Relaxed point defects in TePtO3 (Pnma)

Each is one defect in a periodic cell, named by the atoms that it adds and removes. Nearby atoms may have rearranged, and its site needn't be the most stable one. Unless it was free, the lattice is the bulk crystal's, which may come from another functional.

Pt in place of one O atom (O47Pt17Te16, charge -4), loosely relaxed in r2SCAN+rVV10:
80
Lattice="0 0 -10.6661 7.8077 6.7432 -5.333 7.8077 -6.7432 -5.333" pbc="T T T"
O 14.569 0.219 -19.66
Pt 11.83 -0.072 -18.581
O 11.156 1.642 -17.649
O 12.654 -0.44 -16.775
Te 11.318 -1.762 -16.154
Te 12.085 1.628 -15.842
O 8.334 -1.594 -15.175
O 10.752 0.327 -15.201
O 10.75 2.928 -15.158
O 10.926 -3.857 -15.11
O 8.311 5.083 -15.002
O 6.93 -3.756 -14.277
O 12.213 -1.691 -14.334
O 6.962 0.477 -14.267
O 6.879 3.079 -14.252
O 14.698 0.448 -14.244
Te 8.354 -5.021 -13.556
Te 8.214 1.783 -13.463
Pt 11.58 -0.007 -13.366
Pt 11.621 3.3 -13.364
Pt 3.942 -0.049 -13.342
Te 7.207 5.189 -13.255
Te 7.585 -1.742 -13.157
Pt 4.127 3.348 -13.199
O 8.639 3.796 -12.455
Pt 9.544 -3.089 -12.37
O 8.644 -0.126 -12.351
O 3.434 1.629 -12.29
O 11.037 1.658 -12.314
O 7.121 -5.045 -11.725
O 7.175 1.814 -11.67
O 4.744 -3.05 -11.551
O 4.778 -0.481 -11.554
O 12.311 -0.424 -11.581
O 4.926 3.723 -11.381
Te 3.445 -1.753 -10.836
Pt 7.77 -6.656 -10.711
Pt 7.613 -3.358 -10.693
Te 11.088 -1.893 -10.712
Pt 15.57 -0.016 -10.721
Pt 7.784 3.471 -10.674
Pt 7.688 0.141 -10.634
Te 12.079 1.551 -10.55
Te 4.391 1.582 -10.508
O 3.085 0.295 -9.762
O 10.861 3.009 -9.821
O 8.123 -1.622 -9.652
O 8.372 5.145 -9.662
O 11.063 -3.861 -9.627
O 10.817 0.489 -9.586
O 4.416 -1.808 -9.059
O 6.875 3.095 -8.886
O 6.761 0.494 -8.845
O 6.689 -3.692 -8.66
O 12.684 -1.733 -8.698
Te 8.121 -4.92 -8.205
Te 8.155 1.734 -8.211
Pt 3.978 -0.118 -7.994
Pt 4.086 3.296 -8.017
Pt 11.713 3.319 -8.017
Te 7.278 -1.646 -7.837
Te 7.419 5.176 -7.848
O 8.656 -2.907 -7.184
O 8.625 -0.308 -7.216
O 0.841 -0.248 -7.148
O 8.683 3.837 -7.128
O 3.58 1.6 -6.988
O 7.243 -5.06 -6.378
O 7.208 1.79 -6.408
O 4.739 -3.033 -6.292
O 4.846 -0.474 -6.192
O 4.809 3.73 -6.194
Te 3.483 -1.753 -5.48
Pt 7.777 -3.32 -5.391
Pt 7.783 0.088 -5.412
Pt 7.771 3.434 -5.361
Te 4.486 1.602 -5.175
O 3.115 0.348 -4.477
O 4.46 -1.745 -3.701
O 0.946 -0.299 -1.833

Pt in place of one O atom (O47Pt17Te16, charge -1, atomic moments summing to 0.8 μB), loosely relaxed in r2SCAN+rVV10:
80
Lattice="0 0 -10.6661 7.8077 6.7432 -5.333 7.8077 -6.7432 -5.333" pbc="T T T"
O 14.622 0.351 -19.581
Pt 11.761 -0.05 -18.63
O 11.16 1.647 -17.651
O 12.618 -0.424 -16.841
Te 11.308 -1.741 -16.163
Te 12.109 1.638 -15.854
O 10.795 0.335 -15.161
O 10.949 -3.834 -15.126
O 10.79 2.939 -15.136
O 8.312 -1.632 -15.03
O 8.292 5.099 -14.974
O 12.259 -1.693 -14.366
O 6.938 -3.737 -14.219
O 14.718 0.431 -14.198
O 6.896 0.479 -14.247
O 6.893 3.065 -14.216
Te 8.269 -5.091 -13.527
Te 8.189 1.725 -13.46
Pt 11.651 -0.018 -13.355
Pt 4.005 3.348 -13.301
Pt 11.66 3.317 -13.35
Te 7.278 5.106 -13.2
Te 7.404 -1.755 -13.123
Pt 9.501 -3.018 -12.486
O 8.602 -0.244 -12.414
O 8.611 3.813 -12.428
O 3.411 1.642 -12.321
O 11.104 1.653 -12.319
O 7.233 -5.011 -11.7
O 7.193 1.764 -11.664
O 4.742 -3.027 -11.557
O 4.755 -0.455 -11.577
O 12.478 -0.398 -11.576
O 4.853 3.725 -11.517
Te 11.24 -1.773 -10.751
Te 3.438 -1.742 -10.818
Pt 7.774 -6.676 -10.665
Pt 7.727 -3.289 -10.703
Pt 15.559 0.024 -10.671
Pt 7.736 0.094 -10.639
Te 4.398 1.594 -10.572
Pt 7.754 3.434 -10.646
Te 12.112 1.624 -10.542
O 10.966 -3.814 -9.76
O 3.091 0.325 -9.786
O 10.832 2.983 -9.807
O 10.837 0.416 -9.701
O 8.251 -1.615 -9.645
O 8.319 5.114 -9.639
O 4.419 -1.767 -9.04
O 6.846 -3.724 -8.852
O 12.442 -1.721 -8.897
O 6.879 3.045 -8.852
O 6.864 0.458 -8.848
Te 8.185 -4.98 -8.148
Te 8.197 1.741 -8.141
Pt 3.959 -0.082 -8.009
Pt 4.088 3.311 -8.041
Pt 11.688 3.331 -8.01
Te 7.324 -1.633 -7.853
Te 7.378 5.143 -7.834
O 8.631 -2.938 -7.133
O 0.815 -0.318 -7.119
O 8.639 -0.346 -7.129
O 8.659 3.808 -7.108
O 3.565 1.623 -7.005
O 7.241 -5.02 -6.353
O 7.246 1.742 -6.352
O 4.742 -3.026 -6.256
O 4.803 -0.462 -6.209
O 4.819 3.762 -6.231
Te 3.455 -1.744 -5.483
Pt 7.775 -3.32 -5.338
Pt 7.776 0.048 -5.336
Pt 7.774 3.424 -5.327
Te 4.443 1.604 -5.178
O 3.072 0.368 -4.484
O 4.413 -1.733 -3.702
Pt 3.904 -0.045 -2.69
O 0.888 -0.324 -1.774

Pt in place of one O atom (O47Pt17Te16, charge -3, atomic moments summing to 0.8 μB), loosely relaxed in r2SCAN+rVV10:
80
Lattice="0 0 -10.6661 7.8077 6.7432 -5.333 7.8077 -6.7432 -5.333" pbc="T T T"
O 14.558 0.229 -19.645
Pt 11.827 -0.071 -18.578
O 11.159 1.646 -17.643
O 12.657 -0.44 -16.775
Te 11.314 -1.752 -16.157
Te 12.09 1.633 -15.838
O 10.754 0.334 -15.2
O 10.932 -3.851 -15.11
O 8.34 -1.614 -15.126
O 10.765 2.941 -15.138
O 8.285 5.085 -15.003
O 6.931 -3.749 -14.265
O 12.216 -1.687 -14.339
O 6.948 0.475 -14.266
O 14.701 0.439 -14.239
O 6.876 3.073 -14.247
Te 8.342 -5.044 -13.56
Te 8.21 1.781 -13.463
Pt 11.585 0.003 -13.367
Pt 3.934 -0.051 -13.341
Pt 11.636 3.316 -13.347
Pt 4.103 3.344 -13.229
Te 7.194 5.178 -13.249
Te 7.531 -1.753 -13.145
O 8.625 3.787 -12.453
Pt 9.535 -3.08 -12.401
O 8.634 -0.171 -12.378
O 3.42 1.628 -12.296
O 11.049 1.669 -12.313
O 7.156 -5.03 -11.729
O 7.18 1.791 -11.673
O 4.769 -0.472 -11.553
O 12.325 -0.41 -11.585
O 4.743 -3.039 -11.543
O 4.9 3.715 -11.42
Te 3.439 -1.749 -10.821
Pt 7.778 -6.654 -10.709
Pt 7.646 -3.333 -10.706
Te 11.11 -1.86 -10.727
Pt 15.547 -0.011 -10.713
Pt 7.773 3.455 -10.671
Pt 7.707 0.121 -10.643
Te 4.39 1.588 -10.532
Te 12.084 1.564 -10.542
O 3.083 0.306 -9.765
O 10.86 3.012 -9.812
O 11.037 -3.861 -9.67
O 8.169 -1.621 -9.655
O 8.352 5.136 -9.666
O 10.821 0.486 -9.59
O 4.418 -1.783 -9.044
O 6.8 0.485 -8.856
O 6.87 3.08 -8.876
O 6.745 -3.707 -8.748
O 12.674 -1.736 -8.708
Te 8.14 -4.952 -8.187
Te 8.168 1.741 -8.193
Pt 3.974 -0.099 -7.995
Pt 4.082 3.303 -8.021
Pt 11.707 3.326 -8.007
Te 7.4 5.168 -7.855
Te 7.302 -1.643 -7.848
O 8.649 -2.92 -7.171
O 8.635 -0.323 -7.195
O 0.841 -0.248 -7.149
O 8.669 3.833 -7.124
O 3.593 1.607 -6.988
O 7.233 -5.043 -6.377
O 7.227 1.765 -6.394
O 4.75 -3.026 -6.274
O 4.833 -0.471 -6.202
O 4.804 3.744 -6.207
Te 3.477 -1.757 -5.474
Pt 7.776 -3.321 -5.378
Pt 7.788 0.067 -5.39
Pt 7.767 3.428 -5.354
Te 4.49 1.601 -5.167
O 3.116 0.35 -4.475
O 4.452 -1.738 -3.691
O 0.919 -0.3 -1.824

Pt in place of one Te atom (O48Pt17Te15, charge -2), loosely relaxed in r2SCAN+rVV10:
80
Lattice="0 0 -10.6661 7.8077 6.7432 -5.333 7.8077 -6.7432 -5.333" pbc="T T T"
O 14.619 0.229 -19.87
Pt 11.758 0.007 -18.629
O 11.267 1.687 -17.617
O 12.595 -0.377 -16.832
Te 11.266 -1.666 -16.105
Pt 7.861 0.028 -16.005
Pt 7.861 3.352 -16.005
Pt 15.445 0.066 -15.946
Te 12.218 1.69 -15.793
O 10.854 -3.764 -15.095
O 10.815 0.35 -15.1
O 10.809 3.024 -15.101
O 8.39 -1.665 -15.018
O 8.388 5.044 -15.017
O 6.815 -3.595 -14.537
O 12.221 -1.688 -14.317
O 6.945 0.4 -14.238
O 6.944 2.984 -14.238
O 14.74 0.369 -14.085
Pt 7.706 -5.056 -13.547
Te 8.2 1.693 -13.485
Pt 3.95 -3.376 -13.297
Pt 11.7 -3.373 -13.308
Te 7.329 -1.826 -13.264
Pt 3.938 0.004 -13.311
Pt 11.674 -0.009 -13.313
Pt 3.939 3.369 -13.311
Pt 11.673 3.38 -13.314
Te 7.323 5.204 -13.264
O 8.403 -3.328 -12.522
O 8.665 -0.591 -12.465
O 8.658 3.963 -12.468
O 3.411 1.687 -12.296
O 11.162 1.685 -12.29
O 7.315 1.689 -11.694
O 4.79 -2.991 -11.499
O 4.779 -0.397 -11.522
O 12.561 -0.388 -11.536
O 4.78 3.773 -11.522
O 6.712 -5.055 -11.245
Te 3.458 -1.703 -10.773
Te 11.27 -1.686 -10.774
Pt 7.85 -0.05 -10.686
Pt 7.851 3.428 -10.685
Pt 7.638 -3.433 -10.613
Te 4.351 1.686 -10.499
Te 12.184 1.687 -10.533
O 10.872 -3.766 -9.759
O 3.049 0.389 -9.763
O 8.407 -1.714 -9.69
O 10.891 0.399 -9.743
O 10.89 2.975 -9.743
O 8.41 5.094 -9.691
O 4.413 -1.685 -8.985
O 12.246 -1.687 -8.997
O 7.013 0.397 -8.9
O 7.018 2.986 -8.896
O 6.935 -3.732 -8.752
Te 8.328 -5.055 -8.216
Te 8.291 1.687 -8.177
Pt 3.893 0.001 -7.975
Te 7.51 -1.742 -7.817
Te 7.512 5.12 -7.814
O 8.921 -2.999 -7.248
O 0.595 -0.041 -7.19
O 8.777 -0.384 -7.091
O 8.779 3.763 -7.089
O 3.392 1.685 -6.956
O 7.424 -5.054 -6.428
O 7.322 1.689 -6.385
O 4.752 -2.984 -6.205
O 4.766 -0.4 -6.195
O 4.768 3.772 -6.197
Pt 7.902 -3.303 -5.463
Te 3.46 -1.687 -5.441
Te 4.359 1.686 -5.186
O 3.064 0.395 -4.427
O 4.438 -1.683 -3.665
O 1.115 -0.364 -1.912
Pt 0.093 -0.06 -0.129

Pt in place of one Te atom (O48Pt17Te15, charge -1, atomic moments summing to 0.9 μB), loosely relaxed in r2SCAN+rVV10:
80
Lattice="0 0 -10.6661 7.8077 6.7432 -5.333 7.8077 -6.7432 -5.333" pbc="T T T"
O 14.599 0.252 -19.8
Pt 11.73 0.004 -18.629
O 11.215 1.688 -17.614
O 12.578 -0.381 -16.837
Te 11.274 -1.685 -16.101
Pt 7.861 0.01 -16.02
Pt 15.499 0.065 -15.98
Pt 7.858 3.366 -16.02
Te 12.156 1.688 -15.807
O 10.858 -3.762 -15.087
O 10.821 0.379 -15.087
O 10.821 2.997 -15.087
O 8.375 -1.683 -15.016
O 8.373 5.058 -15.016
O 6.792 -3.619 -14.467
O 12.228 -1.682 -14.315
O 6.966 0.395 -14.246
O 6.964 2.984 -14.245
O 14.752 0.378 -14.138
Pt 7.742 -5.055 -13.501
Te 8.233 1.691 -13.491
Pt 3.924 -3.372 -13.296
Te 7.335 -1.781 -13.26
Pt 3.928 0.004 -13.305
Pt 11.692 0.001 -13.306
Pt 3.928 3.371 -13.304
Pt 11.693 3.374 -13.306
Te 7.331 5.161 -13.262
O 8.456 -3.274 -12.542
O 8.68 -0.553 -12.475
O 8.672 3.926 -12.477
O 3.399 1.687 -12.288
O 11.167 1.688 -12.286
O 7.337 1.688 -11.699
O 4.775 -2.987 -11.505
O 4.78 -0.392 -11.519
O 12.566 -0.387 -11.528
O 4.78 3.77 -11.518
O 6.868 -5.056 -11.423
Te 3.47 -1.684 -10.768
Te 11.277 -1.69 -10.774
Pt 7.852 -0.043 -10.696
Pt 7.85 3.42 -10.696
Pt 7.691 -3.433 -10.647
Te 4.352 1.689 -10.495
Te 12.165 1.688 -10.516
O 10.867 -3.764 -9.754
O 3.056 0.39 -9.753
O 8.385 -1.722 -9.695
O 10.869 0.395 -9.746
O 10.868 2.981 -9.745
O 8.385 5.099 -9.695
O 4.426 -1.687 -8.982
O 12.241 -1.685 -8.988
O 7.015 0.391 -8.907
O 7.019 2.989 -8.903
O 6.948 -3.743 -8.804
Te 8.31 -5.057 -8.189
Te 8.3 1.686 -8.176
Pt 3.908 0.001 -7.966
Pt 3.904 3.372 -7.968
Te 7.478 -1.717 -7.852
Te 7.479 5.092 -7.85
O 8.84 -2.995 -7.193
O 0.65 -0.094 -7.208
O 8.763 -0.391 -7.117
O 8.763 3.766 -7.115
O 3.402 1.686 -6.951
O 7.37 -5.056 -6.413
O 7.339 1.687 -6.384
O 4.762 -2.982 -6.196
O 4.779 -0.395 -6.186
O 4.779 3.77 -6.189
Pt 7.88 -3.348 -5.413
Te 3.471 -1.68 -5.441
Te 4.359 1.687 -5.178
O 3.06 0.395 -4.422
O 4.434 -1.684 -3.655
O 1.035 -0.372 -1.86
Pt 0.072 -0.021 -0.08
